Relaxed point defects in Th3LaN5 (P3m1)

Each is one defect in a periodic cell, named by the atoms that it adds and removes. Nearby atoms may have rearranged, and its site needn't be the most stable one. Unless it was free, the lattice is the bulk crystal's, which may come from another functional.

One interstitial H atom (HLa7N35Th21, charge +1), loosely relaxed in r2SCAN:
64
Lattice="-7.7562 -6.7171 0 -9.6953 3.3586 0 0 0 -12.5129" pbc="T T T"
Th -13.589 -3.365 -12.502
Th -9.694 -3.361 -12.488
Th -5.813 -3.332 -12.503
Th -11.647 -0.017 -12.502
Th -7.735 0.005 -12.49
Th -3.873 0.006 -12.471
Th -9.693 3.352 -12.48
N -7.725 2.226 -10.753
N -11.558 -4.515 -10.687
N -7.757 -4.497 -10.687
N -9.701 -1.152 -10.71
N -13.569 -1.129 -10.729
N -5.805 -1.114 -10.731
N -1.903 -1.102 -10.688
Th -15.426 -2.174 -9.514
Th -9.717 1.001 -9.517
Th -9.73 -5.596 -9.428
Th -11.617 -2.264 -9.415
Th -7.743 -2.266 -9.418
Th -3.848 -2.214 -9.433
Th -5.832 1.113 -9.438
N -13.588 -3.358 -8.402
N -9.682 -3.396 -8.368
N -5.786 -3.355 -8.411
N -11.615 -0.028 -8.405
N -7.77 -0.001 -8.402
N -3.865 -0.008 -8.372
N -9.586 3.281 -8.275
H -8.712 2.786 -7.98
La -13.605 -3.339 -5.993
La -9.727 -3.343 -5.969
La -5.828 -3.347 -6.001
La -11.651 0.011 -5.996
La -7.802 0.016 -5.996
La -3.924 0.02 -5.974
La -7.822 -6.684 -5.812
N -11.664 -4.452 -4.972
N -13.583 -1.103 -4.995
N -9.718 -1.1 -4.974
N -5.856 -1.106 -4.997
N -7.794 2.266 -4.996
N -7.766 -4.422 -4.947
N -2.003 -1.122 -4.946
Th -9.708 -5.582 -2.979
Th -15.514 -2.219 -2.991
Th -11.644 -2.244 -3.014
Th -7.757 -2.238 -3.011
Th -3.868 -2.224 -3.02
Th -9.703 1.104 -2.989
Th -5.821 1.128 -3.012
N -13.588 -3.351 -2.484
N -9.701 -3.344 -2.485
N -5.809 -3.336 -2.483
N -11.643 -0.01 -2.473
N -7.753 0.007 -2.482
N -3.888 0.011 -2.482
N -0.001 -0.001 -2.517
N -9.687 -5.601 -0.613
N -11.642 -2.254 -0.608
N -15.522 -2.225 -0.604
N -7.761 -2.236 -0.607
N -3.868 -2.228 -0.61
N -9.7 1.11 -0.597
N -5.804 1.122 -0.619

One interstitial H atom (HLa7N35Th21, charge -1), relaxed in r2SCAN:
64
Lattice="-7.7562 -6.7171 0 -9.6953 3.3586 0 0 0 -12.5129" pbc="T T T"
Th -17.443 -3.353 -12.471
Th -13.582 -3.359 -12.471
Th -9.694 -3.359 -12.489
Th -5.817 -3.366 -12.472
Th -11.632 0.005 -12.49
Th -7.75 0.004 -12.488
Th -3.876 -0.001 -12.493
N -5.813 -1.107 -10.753
N -1.942 -1.129 -10.754
N -11.625 -4.487 -10.749
N -7.757 -4.47 -10.72
N -13.566 -1.12 -10.707
N -9.688 -1.119 -10.737
N -7.745 2.226 -10.729
Th -9.701 -5.604 -9.434
Th -11.636 -2.246 -9.431
Th -7.757 -2.239 -9.433
Th -3.878 -2.24 -9.434
Th -9.7 1.115 -9.431
Th -5.813 1.114 -9.43
Th -15.512 -2.24 -9.291
N -13.504 -3.401 -8.395
N -9.688 -3.368 -8.383
N -5.816 -3.286 -8.399
N -11.635 -0.011 -8.384
N -7.758 0 -8.38
N -3.874 -0.009 -8.389
N -0.063 -0.045 -8.403
H -15.517 -2.239 -6.916
La -7.736 -6.691 -6.009
La -9.713 -3.356 -5.979
La -5.823 -3.388 -6.006
La -13.61 -3.342 -6.004
La -11.629 0.011 -5.978
La -7.755 -0.005 -5.976
La -3.88 -0.004 -5.979
N -7.788 -4.454 -4.96
N -13.54 -1.096 -4.962
N -9.691 -1.115 -4.969
N -7.767 2.213 -4.962
N -11.595 -4.504 -4.949
N -5.814 -1.072 -4.942
N -1.976 -1.141 -4.94
Th -9.697 -5.591 -3.015
Th -15.512 -2.236 -3.005
Th -11.636 -2.236 -3.008
Th -7.752 -2.237 -3.01
Th -3.872 -2.237 -3.016
Th -9.693 1.129 -3.011
Th -5.814 1.117 -3.016
N -7.752 -6.709 -2.49
N -13.574 -3.354 -2.496
N -5.816 -3.359 -2.493
N -9.694 -3.35 -2.481
N -11.627 0.001 -2.48
N -7.757 0.003 -2.485
N -3.873 0.001 -2.479
N -9.688 -5.597 -0.612
N -15.511 -2.238 -0.622
N -11.642 -2.241 -0.61
N -7.751 -2.24 -0.613
N -3.883 -2.247 -0.612
N -9.693 1.128 -0.613
N -5.817 1.126 -0.619
